Relaxed surfaces of Ho2Ni2Al (Immm)

Miller indices refer to the conventional cell with roughly a = 4.2 Å, b = 5.3 Å, c = 8.3 Å. A slab's termination, or an adsorbate's site, needn't be the most stable one. Unless it was free, the lattice is the bulk crystal's, which may come from another functional.

A (001) slab (2 Al, 4 Ho and 4 Ni atoms), relaxed in RPBE:
10
Lattice="4.1916 0 0 0 5.4453 0 0 0 22.9366" pbc="T T F"
Ho 0 0 7.858
Ni 2.096 1.3 9.275
Ni 2.096 4.145 9.275
Al 0 2.723 9.359
Ho 0 0 11.115
Ho 2.096 2.723 11.822
Al 2.096 0 13.578
Ni 0 1.423 13.661
Ni 0 4.023 13.661
Ho 2.096 2.723 15.079

A (001) slab with N added as an adsorbate (4 Al, 8 Ho, 1 N and 8 Ni atoms), relaxed in RPBE with the first 10 atoms held:
21
Lattice="4.1916 5.4453 0 -4.1916 5.4453 0 0 0 22.9366" pbc="T T F"
Ho 0 0 6.608
Ho 0 5.445 6.608
Ni -2.096 4.145 8.025
Ni 2.096 4.145 8.025
Ni -2.096 6.745 8.025
Ni 2.096 6.745 8.025
Al 0 2.723 8.109
Al 0 8.168 8.109
Ho 0 0 9.865
Ho 0 5.445 9.865
Ho -2.078 8.168 10.621
Ho 2.078 8.168 10.621
Ni 0 1.434 12.324
Ni 0 4.011 12.324
Al -2.096 5.445 12.352
Al 2.096 5.445 12.352
Ni 0 6.711 12.535
Ni 0 9.625 12.535
N 0 8.168 13.763
Ho -2.035 2.723 14.005
Ho 2.035 2.723 14.005
